Relaxed crystal structures

ZnAu2SnSe4 (I-4), relaxed in HSE06:
{"group": "I-4", "cell": {"a": 5.991, "c": 11.638}, "sites": [["Au", "2a", 0, 0, 0], ["Au", "2c", 0, 0.5, 0.25], ["Zn", "2b", 0, 0, 0.5], ["Sn", "2d", 0, 0.5, 0.75], ["Se", "8g", 0.2626, 0.2558, 0.1214]]}
